Relaxed crystal structures

Cu5Si2S (I4/mmm), relaxed in r2SCAN:
{"group": "I4/mmm", "cell": {"a": 3.21, "c": 21.249}, "sites": [["Cu", "2a", 0, 0, 0], ["Cu", "4e", 0, 0, 0.2754], ["Cu", "4e", 0, 0, 0.3903], ["Si", "4e", 0, 0, 0.1616], ["S", "2b", 0, 0, 0.5]]}

Cu5Si2S (Cmcm), relaxed in r2SCAN:
{"group": "Cmcm", "cell": {"a": 3.679, "b": 37.474, "c": 3.297}, "sites": [["Cu", "4c", 0, 0.0266, 0.25], ["Cu", "4c", 0, 0.4758, 0.25], ["Si", "4c", 0, 0.9231, 0.25], ["Cu", "4c", 0, 0.5736, 0.25], ["Cu", "4c", 0, 0.1311, 0.25], ["Cu", "4c", 0, 0.3779, 0.25], ["Si", "4c", 0, 0.6733, 0.25], ["S", "4c", 0, 0.2893, 0.25]]}

Cu5Si2S (R-3m), relaxed in r2SCAN:
{"group": "R-3m", "cell": {"a": 3.936, "c": 51.241}, "sites": [["Si", "6c", 0, 0, 0.6738], ["S", "6c", 0, 0, 0.7163], ["Cu", "6c", 0, 0, 0.0655], ["Cu", "6c", 0, 0, 0.4277], ["Cu", "6c", 0, 0, 0.7896], ["Si", "6c", 0, 0, 0.1119], ["Cu", "6c", 0, 0, 0.4757], ["Cu", "6c", 0, 0, 0.8407]]}

Cu3Si (I4/mmm), no spin, relaxed in r2SCAN:
{"group": "I4/mmm", "cell": {"a": 3.594, "c": 7.176}, "sites": [["Cu", "2a", 0, 0, 0], ["Cu", "4d", 0, 0.5, 0.25], ["Si", "2b", 0, 0, 0.5]]}

Cu5Si2S (P42/m), relaxed in r2SCAN:
{"group": "P4_2/m", "cell": {"a": 11.588, "c": 3.291}, "sites": [["Si", "4j", 0.2919, 0.136, 0], ["S", "4j", 0.8301, 0.1471, 0], ["Cu", "4j", 0.3786, 0.9542, 0], ["Cu", "4j", 0.2008, 0.3291, 0], ["Cu", "4j", 0.9004, 0.4624, 0], ["Cu", "4j", 0.712, 0.3639, 0], ["Si", "4j", 0.5182, 0.2479, 0], ["Cu", "4j", 0.4001, 0.4409, 0]]}

Cu5Si2S (Cmcm), relaxed in r2SCAN:
{"group": "Cmcm", "cell": {"a": 3.556, "b": 175.774, "c": 3.515}, "sites": [["Cu", "4c", 0, 0.0054, 0.25], ["Cu", "4c", 0, 0.4948, 0.25], ["Si", "4c", 0, 0.9844, 0.25], ["Cu", "4c", 0, 0.5156, 0.25], ["Cu", "4c", 0, 0.0259, 0.25], ["Cu", "4c", 0, 0.474, 0.25], ["Cu", "4c", 0, 0.9636, 0.25], ["Si", "4c", 0, 0.5364, 0.25], ["Cu", "4c", 0, 0.0468, 0.25], ["Cu", "4c", 0, 0.4533, 0.25], ["Si", "4c", 0, 0.9429, 0.25], ["Cu", "4c", 0, 0.5572, 0.25], ["Cu", "4c", 0, 0.0675, 0.25], ["Cu", "4c", 0, 0.4324, 0.25], ["Cu", "4c", 0, 0.9221, 0.25], ["Si", "4c", 0, 0.5779, 0.25], ["Cu", "4c", 0, 0.0884, 0.25], ["Cu", "4c", 0, 0.4117, 0.25], ["Si", "4c", 0, 0.9013, 0.25], ["Cu", "4c", 0, 0.5987, 0.25], ["Cu", "4c", 0, 0.1091, 0.25], ["Cu", "4c", 0, 0.3909, 0.25], ["Cu", "4c", 0, 0.8805, 0.25], ["Si", "4c", 0, 0.6195, 0.25], ["Cu", "4c", 0, 0.1299, 0.25], ["Cu", "4c", 0, 0.3701, 0.25], ["Si", "4c", 0, 0.8598, 0.25], ["Cu", "4c", 0, 0.6403, 0.25], ["Cu", "4c", 0, 0.1505, 0.25], ["Cu", "4c", 0, 0.3494, 0.25], ["Cu", "4c", 0, 0.8392, 0.25], ["Cu", "4c", 0, 0.6616, 0.25], ["Si", "4c", 0, 0.1708, 0.25], ["S", "4c", 0, 0.8215, 0.25], ["S", "4c", 0, 0.6952, 0.25], ["Si", "4c", 0, 0.2975, 0.25], ["S", "4c", 0, 0.7901, 0.25], ["S", "4c", 0, 0.7268, 0.25], ["Si", "4c", 0, 0.2341, 0.25], ["S", "4c", 0, 0.7585, 0.25]]}

CuSiS (P-3m1), no spin, relaxed in r2SCAN:
{"group": "P-3m1", "cell": {"a": 3.878, "c": 8.216}, "sites": [["Si", "2d", "1/3", "2/3", 0.0457], ["S", "2d", "1/3", "2/3", 0.3136], ["Cu", "2d", "1/3", "2/3", 0.6386]]}

Cu5Si2S (C2/m), relaxed in r2SCAN:
{"group": "C2/m", "cell": {"a": 5.111, "b": 83.931, "c": 5.112, "beta": 90.13}, "sites": [["Cu", "4g", 0, 0.0803, 0], ["Cu", "4g", 0, 0.1227, 0], ["Cu", "4g", 0, 0.1651, 0], ["Cu", "4g", 0, 0.2076, 0], ["Cu", "4g", 0, 0.2499, 0], ["Cu", "4g", 0, 0.2926, 0], ["Cu", "4g", 0, 0.3348, 0], ["Cu", "4g", 0, 0.3778, 0], ["Cu", "4g", 0, 0.4175, 0], ["Cu", "4h", 0, 0.123, 0.5], ["Cu", "4h", 0, 0.165, 0.5], ["Cu", "4h", 0, 0.2075, 0.5], ["Cu", "4h", 0, 0.25, 0.5], ["Cu", "4h", 0, 0.2924, 0.5], ["Cu", "4h", 0, 0.335, 0.5], ["Cu", "4h", 0, 0.3773, 0.5], ["Cu", "4h", 0, 0.4197, 0.5], ["Cu", "8j", 0.2317, 0.1013, 0.7315], ["Cu", "8j", 0.2471, 0.3562, 0.7531], ["Cu", "8j", 0.2494, 0.1863, 0.7492], ["Cu", "8j", 0.2496, 0.2713, 0.7502], ["Si", "4h", 0, 0.0165, 0.5], ["Si", "4h", 0, 0.0493, 0.5], ["Si", "8j", 0.2473, 0.3983, 0.7531], ["Si", "8j", 0.2492, 0.144, 0.7493], ["Si", "8j", 0.2498, 0.1864, 0.2501], ["Si", "8j", 0.2499, 0.2712, 0.2499], ["S", "4i", 0.2241, 0, 0.7241], ["S", "8j", 0.2248, 0.033, 0.2751], ["S", "8j", 0.2469, 0.0634, 0.7469]]}

Cu3Si (Pmmn), no spin, relaxed in r2SCAN:
{"group": "Pmmn", "origin": 2, "cell": {"a": 5.134, "b": 4.083, "c": 4.44}, "sites": [["Si", "2a", 0.25, 0.25, 0.6816], ["Cu", "2b", 0.25, 0.75, 0.3472], ["Cu", "4f", -0.0008, 0.25, 0.166]]}

Cu5Si2S (P-1), relaxed in r2SCAN:
{"group": "P-1", "cell": {"a": 5.146, "b": 5.946, "c": 37.561, "alpha": 89.6, "beta": 90.01, "gamma": 90.06}, "sites": [["Cu", "2i", 0.0009, 0.2055, 0.0068], ["Cu", "2i", 0.4989, 0.2054, 0.0069], ["Si", "2i", 0.2505, 0.5149, 0.0347], ["Cu", "2i", 0.7502, 0.5316, 0.0329], ["Cu", "2i", 0.2507, 0.9229, 0.0476], ["Si", "2i", 0.7503, 0.9402, 0.0459], ["Cu", "2i", 0.0002, 0.2493, 0.0736], ["Cu", "2i", 0.5013, 0.2493, 0.0737], ["Cu", "2i", 0.0017, 0.6605, 0.0874], ["Cu", "2i", 0.4996, 0.6607, 0.0876], ["Si", "2i", 0.2508, 0.9707, 0.1153], ["Cu", "2i", 0.7516, 0.9862, 0.1135], ["Cu", "2i", 0.2512, 0.3798, 0.1279], ["Si", "2i", 0.7511, 0.3964, 0.1263], ["Cu", "2i", 0.0016, 0.7051, 0.1544], ["Cu", "2i", 0.5016, 0.705, 0.1546], ["Cu", "2i", 0.0026, 0.1181, 0.1678], ["Cu", "2i", 0.5005, 0.1189, 0.1676], ["Si", "2i", 0.2504, 0.4297, 0.1957], ["Cu", "2i", 0.7522, 0.4441, 0.1948], ["Cu", "2i", 0.2521, 0.8386, 0.2092], ["Si", "2i", 0.7514, 0.8559, 0.2065], ["Cu", "2i", 0.0001, 0.1643, 0.2344], ["Cu", "2i", 0.5009, 0.1629, 0.2346], ["Cu", "2i", 0.0018, 0.5817, 0.2491], ["Cu", "2i", 0.5012, 0.5807, 0.2482], ["Si", "2i", 0.2456, 0.886, 0.2774], ["Cu", "2i", 0.7578, 0.9084, 0.2755], ["Cu", "2i", 0.2415, 0.2913, 0.288], ["Si", "2i", 0.7502, 0.3168, 0.2852], ["Cu", "2i", -0.0045, 0.6117, 0.3176], ["Cu", "2i", 0.4993, 0.6273, 0.3139], ["Cu", "2i", 0.505, 0.0608, 0.3284], ["S", "2i", 0.7446, 0.7986, 0.3609], ["S", "2i", 0.2638, 0.3597, 0.3559], ["Si", "2i", 0.5087, 0.5609, 0.39], ["S", "2i", 0.2883, 0.7397, 0.4288], ["S", "2i", 0.7241, 0.3434, 0.4244], ["Si", "2i", 0.5027, 0.521, 0.4632], ["S", "2i", 0.7134, 0.6997, 0.5029]]}

Cu5Si2S (P-1), relaxed in r2SCAN:
{"group": "P-1", "cell": {"a": 5.137, "b": 5.956, "c": 36.582, "alpha": 88.97, "beta": 89.93, "gamma": 90.19}, "sites": [["Cu", "2i", 0.0006, 0.2048, 0.007], ["Cu", "2i", 0.4985, 0.2048, 0.0071], ["Si", "2i", 0.2502, 0.5125, 0.0357], ["Cu", "2i", 0.7499, 0.5297, 0.0338], ["Cu", "2i", 0.25, 0.9197, 0.049], ["Si", "2i", 0.7495, 0.9372, 0.0471], ["Cu", "2i", -0.0007, 0.2449, 0.0755], ["Cu", "2i", 0.5008, 0.2448, 0.0757], ["Cu", "2i", 0.0004, 0.6547, 0.0898], ["Cu", "2i", 0.4985, 0.655, 0.0899], ["Si", "2i", 0.2494, 0.9633, 0.1184], ["Cu", "2i", 0.7503, 0.979, 0.1165], ["Cu", "2i", 0.2496, 0.3714, 0.1314], ["Si", "2i", 0.7492, 0.3881, 0.1297], ["Cu", "2i", -0.0005, 0.6951, 0.1586], ["Cu", "2i", 0.4996, 0.6952, 0.1588], ["Cu", "2i", 0.0002, 0.107, 0.1723], ["Cu", "2i", 0.4981, 0.1078, 0.1721], ["Si", "2i", 0.2478, 0.4171, 0.2009], ["Cu", "2i", 0.7494, 0.4316, 0.2], ["Cu", "2i", 0.2492, 0.825, 0.2149], ["Si", "2i", 0.7483, 0.8423, 0.2121], ["Cu", "2i", -0.0033, 0.1492, 0.2406], ["Cu", "2i", 0.4978, 0.1477, 0.2409], ["Cu", "2i", -0.0016, 0.5655, 0.256], ["Cu", "2i", 0.4975, 0.5643, 0.2549], ["Si", "2i", 0.2415, 0.8677, 0.2848], ["Cu", "2i", 0.7536, 0.8902, 0.2828], ["Cu", "2i", 0.2367, 0.2721, 0.2955], ["Si", "2i", 0.7467, 0.2986, 0.2928], ["Cu", "2i", 0.9911, 0.5906, 0.3265], ["Cu", "2i", 0.4943, 0.6055, 0.3225], ["Cu", "2i", 0.4986, 0.0394, 0.3369], ["S", "2i", 0.7374, 0.7817, 0.3703], ["S", "2i", 0.265, 0.332, 0.3656], ["Si", "2i", 0.5039, 0.539, 0.3999], ["S", "2i", 0.2558, 0.7391, 0.4332], ["S", "2i", 0.7468, 0.3116, 0.4301], ["Si", "2i", 0.0007, 0.5138, 0.4627], ["S", "2i", 0.8052, 0.7175, 0.5015]]}

SiS2 (I-42d), no spin, relaxed in r2SCAN:
{"group": "I-42d", "cell": {"a": 5.554, "c": 8.696}, "sites": [["Si", "4a", 0, 0, 0], ["S", "8d", 0.2177, 0.25, 0.125]]}

Cu5Si2S (P21/m), relaxed in r2SCAN:
{"group": "P2_1/m", "cell": {"a": 6.818, "b": 4.032, "c": 24.507, "beta": 90.14}, "sites": [["Cu", "2e", 0.0352, 0.25, 0.3684], ["Cu", "2e", 0.1232, 0.25, 0.1683], ["Cu", "2e", 0.1066, 0.25, 0.7388], ["Cu", "2e", 0.1816, 0.25, 0.6386], ["Cu", "2e", 0.2516, 0.25, 0.5403], ["Cu", "2e", 0.3211, 0.25, 0.436], ["Cu", "2e", 0.3934, 0.25, 0.331], ["Cu", "2e", 0.3965, 0.25, 0.8108], ["Cu", "2e", 0.4504, 0.25, 0.2304], ["Cu", "2e", 0.5318, 0.25, 0.6097], ["Cu", "2e", 0.6126, 0.25, 0.5053], ["Cu", "2e", 0.742, 0.25, 0.3011], ["Cu", "2e", 0.7672, 0.25, 0.7794], ["Cu", "2e", 0.8186, 0.25, 0.6758], ["Cu", "2e", 0.9705, 0.25, 0.4704], ["Si", "2e", 0.089, 0.25, 0.2668], ["Si", "2e", 0.4623, 0.25, 0.7151], ["Si", "2e", 0.5455, 0.25, 0.072], ["Si", "2e", 0.6393, 0.25, 0.9364], ["Si", "2e", 0.6704, 0.25, 0.4054], ["Si", "2e", 0.8823, 0.25, 0.5738], ["S", "2e", 0.6886, 0.25, 0.1507], ["S", "2e", 0.785, 0.25, 0.0149], ["S", "2e", 0.8721, 0.25, 0.8773]]}
